Relaxed structures from a DFT study of N on O's site at the threading screw (c-type) dislocation in ZnO (P63mc)

They can include metastable forms and reference structures, such as a clean host or a free molecule. Learned potentials proposed many of the starting structures, and made any amorphous part.

The defect in the dipole's cell (NO335Zn336, charge +2, net moment 1 μB), relaxed in r2SCAN:
672
Lattice="17.7143 -19.567 2.6031 20.9673 19.567 -2.603 0 0 10.4225" pbc="T T T"
O 27.64 12.128 -1.489
O 24.43 12.138 -1.285
O 17.997 12.161 -1.347
O 16.334 14.998 -1.268
O 21.209 12.141 -1.234
Zn 14.747 10.255 -1.053
O 19.564 14.976 -1.07
O 22.809 14.957 -1.061
Zn 16.392 7.488 -0.862
Zn 27.693 10.251 -0.914
Zn 26.071 7.458 -0.79
Zn 17.987 10.264 -0.774
Zn 16.337 13.04 -0.796
O 21.173 17.757 -0.755
Zn 19.603 7.453 -0.677
Zn 22.843 7.452 -0.656
Zn 21.219 10.249 -0.664
Zn 24.456 10.254 -0.714
Zn 26.082 13.045 -0.696
Zn 17.989 4.657 -0.602
Zn 24.464 4.657 -0.572
Zn 22.836 13.044 -0.567
Zn 19.593 13.05 -0.591
Zn 21.221 4.665 -0.507
Zn 17.933 15.817 -0.397
Zn 21.203 15.824 -0.333
O 35.615 1.845 -0.149
O 5.123 4.648 -0.102
Zn 1.873 0.892 0.149
Zn 5.11 0.885 0.114
O 8.303 4.769 0.081
Zn 14.591 -0.89 0.159
Zn 27.345 -0.829 0.182
Zn 8.311 0.843 0.188
O 9.768 2.119 0.166
Zn 37.313 0.883 0.251
O 32.352 1.824 0.349
O 34.071 4.653 0.302
Zn 29.989 -0.945 0.409
O 9.997 7.459 0.408
Zn 16.344 -3.664 0.494
Zn 34.077 0.822 0.483
Zn 6.73 3.661 0.504
O 11.651 4.644 0.591
O 11.603 10.268 0.562
Zn 11.544 1.537 0.741
O 30.836 4.628 0.734
O 30.904 -4.603 0.75
Zn 13.125 -3.584 0.842
Zn 8.285 6.573 0.848
O 13.219 7.471 0.778
Zn 27.591 -6.596 0.934
Zn 9.832 3.915 0.917
O 29.246 7.438 0.917
O 14.809 10.294 0.928
Zn 29.086 -3.853 0.985
O 8.268 -4.611 1.087
O 29.293 1.753 1.098
O 13.451 1.99 1.064
Zn 32.545 3.712 1.072
O 14.841 4.697 1.12
O 16.429 7.48 1.118
O 27.628 10.24 1.065
Zn 11.562 -6.489 1.236
O 9.948 -1.711 1.196
O 27.639 4.615 1.161
Zn 11.543 6.52 1.207
O 26.03 7.434 1.188
O 18.01 10.307 1.204
O 16.377 13.158 1.178
Zn 30.826 -6.523 1.342
O 19.613 7.45 1.302
O 22.828 7.441 1.325
O 21.213 10.275 1.314
O 24.423 10.271 1.265
O 26.025 13.088 1.286
Zn 9.949 -9.311 1.385
O 5.079 -4.613 1.418
O 18.002 4.613 1.379
O 24.451 4.603 1.41
Zn 30.919 6.511 1.369
Zn 13.14 9.333 1.385
O 19.596 13.114 1.385
O 22.808 13.09 1.411
Zn 9.966 -3.687 1.502
O 21.224 4.617 1.474
Zn 29.301 9.317 1.539
Zn 8.344 -6.505 1.613
O 6.693 -1.813 1.586
O 32.289 -1.727 1.6
Zn 31.055 1.087 1.625
O 16.367 1.767 1.637
O 26.128 1.771 1.584
Zn 29.316 3.718 1.597
Zn 13.155 3.823 1.638
Zn 14.758 6.583 1.644
Zn 14.73 12.135 1.585
O 17.945 15.934 1.573
O 21.178 15.895 1.644
O 19.612 1.802 1.714
O 22.87 1.798 1.715
Zn 27.689 6.522 1.709
Zn 16.364 9.348 1.713
O 3.467 -1.812 1.774
Zn 26.057 9.31 1.8
Zn 27.658 12.083 1.75
Zn 32.332 -3.84 1.864
O 35.598 -1.782 1.869
Zn 17.974 6.517 1.891
Zn 24.452 6.512 1.934
Zn 19.585 9.327 1.897
Zn 22.827 9.32 1.927
Zn 24.441 12.122 1.947
Zn 17.95 12.152 1.877
Zn 16.263 14.97 1.937
Zn 6.749 -3.743 2.009
N 31.089 -1.155 1.981
O 21.237 -0.984 2.036
Zn 16.342 3.718 1.973
Zn 26.089 3.716 2.015
Zn 21.211 6.523 1.993
Zn 21.197 12.122 1.996
O 17.941 -0.998 2.053
O 24.549 -0.989 2.066
O 1.861 0.967 2.131
O 5.125 0.976 2.103
Zn 3.492 -3.74 2.2
O 14.566 -1.055 2.195
O 27.909 -0.998 2.163
O 8.355 1.011 2.191
Zn 27.767 0.956 2.245
O 37.279 0.966 2.234
Zn 19.589 3.729 2.151
Zn 22.838 3.727 2.16
Zn 19.552 14.921 2.16
Zn 22.811 14.909 2.169
O 19.593 -3.754 2.329
O 22.86 -3.747 2.337
Zn 8.252 -0.926 2.273
Zn 11.052 -0.637 2.253
Zn 14.646 0.951 2.261
Zn 17.975 0.942 2.423
Zn 21.23 0.948 2.448
Zn 24.497 0.956 2.423
O 19.583 -14.922 2.468
O 21.218 -6.525 2.524
O 16.329 -3.758 2.473
O 26.13 -3.73 2.472
Zn 1.865 -0.962 2.543
Zn 5.111 -0.964 2.459
O 34.018 0.995 2.475
O 6.752 3.752 2.494
Zn 21.164 17.688 2.467
O 16.323 -14.928 2.594
O 17.967 -12.135 2.647
O 21.213 -12.122 2.602
O 19.594 -9.326 2.627
O 17.973 -6.53 2.587
O 24.475 -6.52 2.624
Zn 37.293 -0.97 2.611
O 24.43 -12.078 2.713
O 22.829 -9.303 2.654
Zn 34.114 -0.929 2.746
O 11.552 1.122 2.689
O 14.73 -12.116 2.846
O 16.358 -9.339 2.753
O 26.085 -9.321 2.846
O 14.727 -6.574 2.802
O 13.077 -3.8 2.83
Zn 16.301 -1.809 2.822
Zn 19.587 -1.83 2.758
Zn 22.869 -1.824 2.763
Zn 3.504 1.821 2.836
O 8.353 6.568 2.824
O 27.704 -6.522 2.911
O 29.335 -3.741 2.94
Zn 26.181 -1.802 2.863
Zn 6.721 1.821 2.918
O 9.955 3.849 2.869
Zn 21.214 -15.892 3.015
O 13.105 -9.323 3.023
Zn 21.218 -4.618 3.02
O 9.998 9.323 3.006
Zn 17.987 -15.887 3.068
Zn 17.984 -4.619 3.089
Zn 24.459 -4.609 3.094
Zn 35.729 1.828 3.079
O 32.483 3.762 3.05
Zn 5.108 4.632 3.118
Zn 19.606 -13.083 3.198
Zn 22.818 -13.084 3.23
O 11.484 -12.126 3.16
Zn 19.606 -7.439 3.204
Zn 22.821 -7.421 3.226
O 11.488 -6.509 3.217
Zn 29.524 -1.807 3.183
Zn 9.824 1.918 3.216
O 11.606 6.496 3.189
Zn 14.772 -15.904 3.281
Zn 16.384 -13.08 3.321
Zn 18.002 -10.269 3.3
Zn 21.212 -10.259 3.253
Zn 16.399 -7.452 3.336
O 30.928 -6.468 3.326
Zn 14.778 -4.67 3.296
Zn 24.409 -10.229 3.37
O 9.884 -9.317 3.364
Zn 26.025 -7.444 3.419
Zn 27.622 -4.627 3.405
Zn 13.192 -1.935 3.389
Zn 8.259 4.681 3.385
O 30.857 6.487 3.351
O 13.211 9.296 3.364
Zn 14.78 -10.244 3.497
O 9.755 -3.84 3.472
O 30.874 1.031 3.526
Zn 34.175 4.68 3.497
O 29.246 9.299 3.52
Zn 13.172 -13.044 3.589
Zn 27.644 -10.245 3.632
Zn 13.168 -7.443 3.64
O 8.243 -6.551 3.593
Zn 32.619 1.895 3.607
O 13.151 3.587 3.607
O 29.224 3.695 3.578
O 14.796 6.461 3.618
Zn 9.929 7.446 3.625
O 14.823 12.112 3.56
O 27.636 6.491 3.687
O 16.413 9.291 3.69
O 27.624 12.103 3.729
Zn 11.557 -10.253 3.806
Zn 29.243 -7.438 3.755
Zn 11.54 -4.617 3.804
O 32.444 -3.508 3.802
Zn 11.482 4.637 3.844
O 26.028 9.3 3.779
Zn 11.541 10.255 3.794
O 18.008 6.465 3.869
O 24.435 6.464 3.913
O 19.617 9.298 3.875
O 22.828 9.3 3.906
O 18.012 12.128 3.854
O 24.432 12.136 3.926
O 16.403 14.963 3.914
Zn 9.948 -7.45 4.008
Zn 30.799 -4.65 3.983
O 6.661 -3.653 3.999
O 11.338 -1.387 3.957
O 16.384 3.643 3.95
O 26.052 3.625 3.995
Zn 30.929 4.627 3.955
O 21.223 6.479 3.97
Zn 13.126 7.434 4.025
O 21.217 12.128 3.976
O 19.607 3.671 4.127
O 22.832 3.665 4.136
Zn 29.305 7.442 4.138
O 19.595 14.951 4.141
O 22.823 14.953 4.15
O 3.438 -3.677 4.18
O 27.675 0.779 4.237
Zn 14.75 10.231 4.163
Zn 9.545 -2.142 4.341
O 8.159 -0.797 4.254
O 14.635 0.834 4.261
Zn 12.803 1.724 4.318
Zn 29.287 1.871 4.281
Zn 14.7 4.606 4.312
Zn 16.355 7.427 4.345
Zn 27.684 10.226 4.305
Zn 8.264 -4.762 4.37
O 5.031 -0.885 4.439
O 17.961 0.886 4.4
O 21.225 0.89 4.425
O 24.476 0.875 4.398
Zn 27.68 4.663 4.379
Zn 26.063 7.446 4.42
Zn 17.978 10.236 4.429
Zn 16.357 13.034 4.388
O 21.2 17.754 4.449
O 1.804 -0.899 4.523
Zn 19.59 7.435 4.529
Zn 21.215 10.237 4.545
Zn 24.452 10.251 4.496
Zn 26.079 13.05 4.516
Zn 5.088 -4.655 4.642
O 37.208 -0.902 4.589
Zn 17.951 4.632 4.611
Zn 24.465 4.634 4.637
Zn 22.838 7.44 4.555
Zn 19.595 13.029 4.616
Zn 22.837 13.041 4.643
O 19.625 -1.874 4.739
O 22.912 -1.874 4.744
O 33.845 -0.883 4.657
Zn 21.213 4.647 4.7
O 16.365 -1.878 4.81
O 26.268 -1.869 4.846
Zn 16.263 1.849 4.768
Zn 26.124 1.84 4.846
O 3.497 1.864 4.818
Zn 17.966 15.795 4.807
Zn 6.661 -1.875 4.908
Zn 32.07 -1.867 4.891
O 6.799 1.856 4.903
Zn 19.58 1.866 4.931
Zn 22.85 1.862 4.941
Zn 21.218 15.822 4.873
O 17.965 -15.827 5.049
O 21.215 -15.825 4.996
O 21.249 -4.643 5.002
Zn 3.447 -1.883 5.01
O 17.98 -4.647 5.07
O 24.537 -4.635 5.081
Zn 35.572 -1.885 5.078
O 29.846 -1.827 5.136
O 35.624 1.849 5.067
O 10.126 1.877 5.147
O 5.146 4.636 5.101
O 19.6 -13.042 5.177
O 22.84 -13.03 5.21
O 21.225 -10.234 5.233
O 19.608 -7.44 5.184
O 22.863 -7.424 5.205
Zn 24.551 -0.912 5.248
O 14.729 -15.828 5.26
O 16.353 -13.04 5.301
O 17.99 -10.256 5.279
O 24.464 -10.216 5.347
O 16.385 -7.482 5.314
O 14.792 -4.769 5.277
Zn 17.998 -0.896 5.269
Zn 21.257 -0.908 5.251
Zn 27.963 -0.927 5.284
Zn 5.14 0.886 5.33
O 26.118 -7.432 5.394
O 27.825 -4.619 5.378
O 13.326 -2.12 5.363
Zn 14.791 -0.852 5.377
Zn 1.879 0.894 5.36
Zn 8.479 0.881 5.395
O 8.405 4.646 5.355
Zn 17.979 -17.743 5.498
O 14.734 -10.233 5.476
Zn 37.314 0.88 5.463
O 34.136 4.747 5.478
O 13.122 -13.014 5.565
O 13.099 -7.455 5.623
Zn 19.617 -3.677 5.559
Zn 22.866 -3.682 5.561
O 32.55 2.066 5.578
O 10.008 7.439 5.605
Zn 19.609 -14.939 5.699
O 29.357 -7.446 5.732
Zn 16.374 -3.664 5.684
Zn 26.117 -3.665 5.716
Zn 34.087 0.831 5.717
Zn 6.745 3.657 5.733
Zn 16.399 -14.929 5.829
Zn 21.214 -12.113 5.832
O 11.495 -10.261 5.787
Zn 18.003 -6.476 5.812
Zn 21.222 -6.474 5.755
O 11.442 -4.641 5.802
O 11.636 4.638 5.817
O 11.602 10.239 5.773
Zn 18.008 -12.126 5.881
Zn 19.61 -9.293 5.858
Zn 22.818 -9.279 5.889
Zn 24.454 -6.469 5.851
Zn 11.55 -1.536 5.947
Zn 24.406 -12.091 5.957
Zn 16.409 -9.323 5.988
O 9.873 -7.462 5.992
O 31.053 -4.651 5.953
O 30.826 4.628 5.959
Zn 8.334 6.487 6.042
O 13.206 7.441 6.002
Zn 14.798 -12.099 6.071
Zn 26.046 -9.296 6.073
Zn 14.814 -6.57 6.053
Zn 27.68 -6.477 6.113
Zn 13.265 -3.915 6.116
Zn 29.372 -3.608 6.067
Zn 9.959 3.582 6.062
O 29.239 7.465 6.121
O 14.809 10.257 6.141
Zn 13.166 -9.316 6.252
O 8.249 -4.692 6.346
O 9.639 -1.99 6.284
O 29.064 1.949 6.292
Zn 32.638 3.925 6.34
O 14.816 4.612 6.285
O 16.411 7.443 6.322
O 27.644 10.286 6.284
Zn 11.564 -12.122 6.393
Zn 11.551 -6.516 6.419
O 13.141 1.712 6.389
Zn 30.917 1.726 6.372
O 27.573 4.698 6.362
Zn 11.526 6.487 6.444
O 26.014 7.478 6.399
O 18.021 10.255 6.408
O 16.431 13.045 6.37
O 19.615 7.438 6.509
O 22.826 7.447 6.534
O 21.222 10.269 6.525
O 24.425 10.288 6.475
O 26.045 13.108 6.496
Zn 9.95 -9.326 6.593
Zn 30.858 -6.514 6.595
O 5.082 -4.607 6.623
O 17.996 4.617 6.594
O 24.435 4.618 6.618
Zn 30.91 6.541 6.565
Zn 13.139 9.305 6.595
O 19.616 13.088 6.597
O 22.824 13.093 6.622
Zn 13.122 3.687 6.702
O 21.219 4.621 6.681
O 32.494 -1.749 6.839
O 16.389 1.809 6.765
O 26.087 1.778 6.834
Zn 14.744 6.503 6.817
Zn 29.307 9.342 6.751
Zn 14.746 12.102 6.781
O 17.999 15.894 6.791
Zn 8.333 -6.581 6.861
Zn 9.941 -3.821 6.856
O 6.724 -1.769 6.881
O 19.607 1.81 6.914
O 22.848 1.808 6.924
Zn 29.226 3.857 6.871
Zn 27.67 6.586 6.929
Zn 16.363 9.311 6.915
O 21.213 15.891 6.853
Zn 32.444 -3.757 7.045
O 3.479 -1.807 6.992
Zn 26.068 9.352 7.013
O 35.689 -1.814 7.052
Zn 17.972 6.519 7.1
Zn 24.453 6.524 7.141
Zn 19.603 9.308 7.11
Zn 22.84 9.323 7.137
Zn 17.997 12.084 7.093
Zn 6.75 -3.722 7.209
O 21.234 -0.981 7.234
O 24.5 -0.991 7.232
Zn 16.338 3.737 7.194
Zn 26.068 3.724 7.217
Zn 21.215 6.522 7.201
Zn 21.225 12.112 7.207
Zn 24.465 12.137 7.157
Zn 16.404 14.807 7.174
O 27.841 -1.079 7.283
O 17.968 -0.986 7.258
O 1.871 0.971 7.343
O 5.151 0.989 7.314
Zn 3.501 -3.737 7.417
O 14.742 -1.015 7.379
Zn 27.725 0.907 7.427
O 8.518 1.047 7.432
O 37.283 0.966 7.447
Zn 19.588 3.733 7.353
Zn 22.83 3.732 7.367
Zn 19.61 14.891 7.37
Zn 22.849 14.911 7.38
O 17.932 -17.706 7.481
O 19.607 -3.752 7.541
O 22.867 -3.76 7.542
Zn 8.454 -0.961 7.496
Zn 12.03 0.648 7.451
Zn 14.834 0.923 7.461
Zn 24.458 0.943 7.624
Zn 17.977 0.954 7.616
O 19.594 -14.926 7.68
O 21.225 -6.535 7.734
O 16.348 -3.757 7.675
O 26.127 -3.775 7.696
Zn 5.124 -0.95 7.684
Zn 31.358 -0.541 7.665
Zn 21.216 0.948 7.651
O 34.014 0.959 7.716
O 6.763 3.749 7.713
Zn 21.228 17.679 7.685
O 16.342 -14.92 7.809
O 21.225 -12.132 7.812
O 19.602 -9.331 7.837
O 17.983 -6.533 7.793
O 24.471 -6.541 7.829
Zn 1.879 -0.958 7.756
Zn 37.332 -0.969 7.822
O 17.979 -12.133 7.859
O 24.465 -12.132 7.932
O 22.841 -9.328 7.866
O 11.546 -1.115 7.888
Zn 34.166 -0.989 7.858
O 14.76 -12.08 8.049
O 26.081 -9.354 8.048
O 16.372 -9.328 7.965
O 14.748 -6.563 8.03
O 29.354 -3.897 8.045
Zn 19.601 -1.828 7.971
Zn 22.847 -1.836 7.964
Zn 26.075 -1.835 8.011
Zn 3.521 1.826 8.041
O 8.362 6.567 8.017
O 27.697 -6.598 8.084
O 13.141 -3.848 8.069
Zn 16.38 -1.825 8.095
Zn 6.793 1.803 8.069
O 10.011 3.797 8.05
Zn 21.227 -15.893 8.225
O 13.11 -9.312 8.233
Zn 21.226 -4.629 8.232
O 30.857 1.173 8.248
O 9.984 9.309 8.217
Zn 17.997 -15.889 8.281
Zn 18.002 -4.625 8.291
Zn 24.447 -4.636 8.318
Zn 35.727 1.82 8.289
O 32.494 3.781 8.302
Zn 5.117 4.618 8.34
Zn 19.614 -13.086 8.41
Zn 22.828 -13.098 8.444
O 11.491 -12.109 8.377
Zn 19.612 -7.444 8.415
Zn 22.822 -7.444 8.437
O 11.489 -6.491 8.403
Zn 13.272 -1.916 8.405
O 11.604 6.507 8.425
Zn 14.78 -15.891 8.478
Zn 16.393 -13.073 8.533
Zn 18.01 -10.27 8.516
Zn 21.217 -10.269 8.465
Zn 29.053 -2.052 8.454
Zn 8.315 4.667 8.523
O 30.851 6.499 8.544
Zn 24.42 -10.273 8.574
O 9.887 -9.289 8.574
Zn 16.419 -7.451 8.563
Zn 26.017 -7.479 8.617
O 30.923 -6.513 8.574
Zn 14.841 -4.673 8.582
Zn 27.628 -4.715 8.576
Zn 9.893 1.932 8.611
O 13.213 9.315 8.575
Zn 14.791 -10.219 8.713
O 13.328 3.838 8.672
O 29.248 9.306 8.73
Zn 13.206 -12.976 8.809
Zn 27.641 -10.271 8.838
Zn 13.17 -7.43 8.84
O 8.297 -6.454 8.836
O 9.943 -3.581 8.826
Zn 32.616 1.908 8.796
O 29.239 3.671 8.839
Zn 34.204 4.687 8.754
O 14.845 6.552 8.798
Zn 9.922 7.435 8.847
O 14.81 12.144 8.764
O 27.646 6.493 8.906
O 16.422 9.34 8.895
Zn 11.558 -10.231 9.02
Zn 29.233 -7.466 8.97
O 32.589 -3.795 9.008
Zn 11.548 4.616 9.015
O 26.036 9.312 8.991
Zn 11.529 10.233 9.005
Zn 11.615 -4.63 9.055
O 18.02 6.486 9.082
O 24.439 6.482 9.121
O 19.616 9.315 9.091
O 22.828 9.311 9.117
Zn 9.967 -7.427 9.241
Zn 30.812 -4.659 9.178
O 6.704 -3.644 9.188
O 30.866 -1.439 9.231
O 11.744 1.38 9.165
O 16.417 3.65 9.184
O 26.051 3.659 9.199
Zn 30.932 4.656 9.18
O 21.228 6.493 9.181
Zn 13.142 7.448 9.217
O 19.627 3.679 9.334
O 22.837 3.683 9.346
O 3.476 -3.675 9.396
O 14.912 0.791 9.443
O 27.679 0.786 9.437
Zn 29.311 7.454 9.36
Zn 8.397 -4.601 9.537
Zn 10.316 -1.723 9.547
O 8.465 -0.843 9.496
Zn 29.364 1.843 9.524
Zn 13.535 2.14 9.541
Zn 6.736 -7.422 9.56
O 18.034 0.876 9.597
O 21.237 0.891 9.632
O 24.456 0.889 9.608
Zn 27.688 4.669 9.608
Zn 14.82 4.76 9.567
O 1.86 -0.903 9.737
O 5.129 -0.894 9.662
O 37.286 -0.904 9.804
Zn 5.143 -4.634 9.856
Zn 32.547 -2.107 9.916
O 22.778 -1.892 9.946
O 34.052 -0.921 9.854
Zn 6.838 -1.853 10.01
O 19.552 -1.88 9.954
O 25.901 -1.914 9.989
O 3.481 1.867 10.023
Zn 26.101 1.881 10.016
O 16.266 -1.866 10.081
O 6.732 1.872 10.059
Zn 16.416 1.869 10.085
O 21.218 -15.821 10.205
O 21.198 -4.657 10.212
Zn 3.521 -1.877 10.213
Zn 19.617 1.883 10.153
Zn 22.841 1.889 10.154
O 17.965 -15.826 10.261
O 24.447 -4.675 10.296
O 17.935 -4.647 10.275
O 12.935 -1.884 10.337
Zn 35.708 -1.929 10.309
O 19.59 -13.04 10.389
O 22.83 -13.046 10.422
O 21.206 -10.244 10.444
O 19.577 -7.443 10.395
O 22.824 -7.446 10.415
O 28.683 -2.228 10.364
O 14.718 -15.834 10.463
O 16.344 -13.041 10.513
O 17.966 -10.246 10.494
O 16.336 -7.443 10.539
Zn 17.929 -0.893 10.491
Zn 21.164 -0.897 10.475
Zn 24.329 -0.871 10.507
O 24.436 -10.248 10.55
O 26.045 -7.505 10.596
O 27.627 -4.807 10.552
O 14.676 -4.651 10.553
Zn 17.987 -17.741 10.709
O 14.724 -10.229 10.691
O 13.122 -13.019 10.786
O 13.08 -7.446 10.821
Zn 19.577 -3.683 10.771
Zn 22.809 -3.691 10.777
Zn 19.611 -14.938 10.91
Zn 26.031 -3.691 10.9
Zn 16.393 -14.933 11.034
Zn 21.209 -12.121 11.044
O 11.491 -10.253 10.998
O 29.315 -7.466 10.954
Zn 17.98 -6.472 11.032
Zn 21.196 -6.484 10.967
O 11.446 -4.641 11.029
Zn 17.998 -12.12 11.091
Zn 19.596 -9.297 11.071
Zn 22.803 -9.297 11.097
Zn 24.417 -6.499 11.063
Zn 24.406 -12.122 11.158
Zn 16.389 -9.294 11.2
O 9.882 -7.444 11.217
Zn 14.755 -6.488 11.249
Zn 14.798 -12.092 11.292
Zn 26.014 -9.351 11.289
Zn 13.161 -9.298 11.466
Zn 11.559 -12.113 11.602
O 17.93 -17.703 12.691
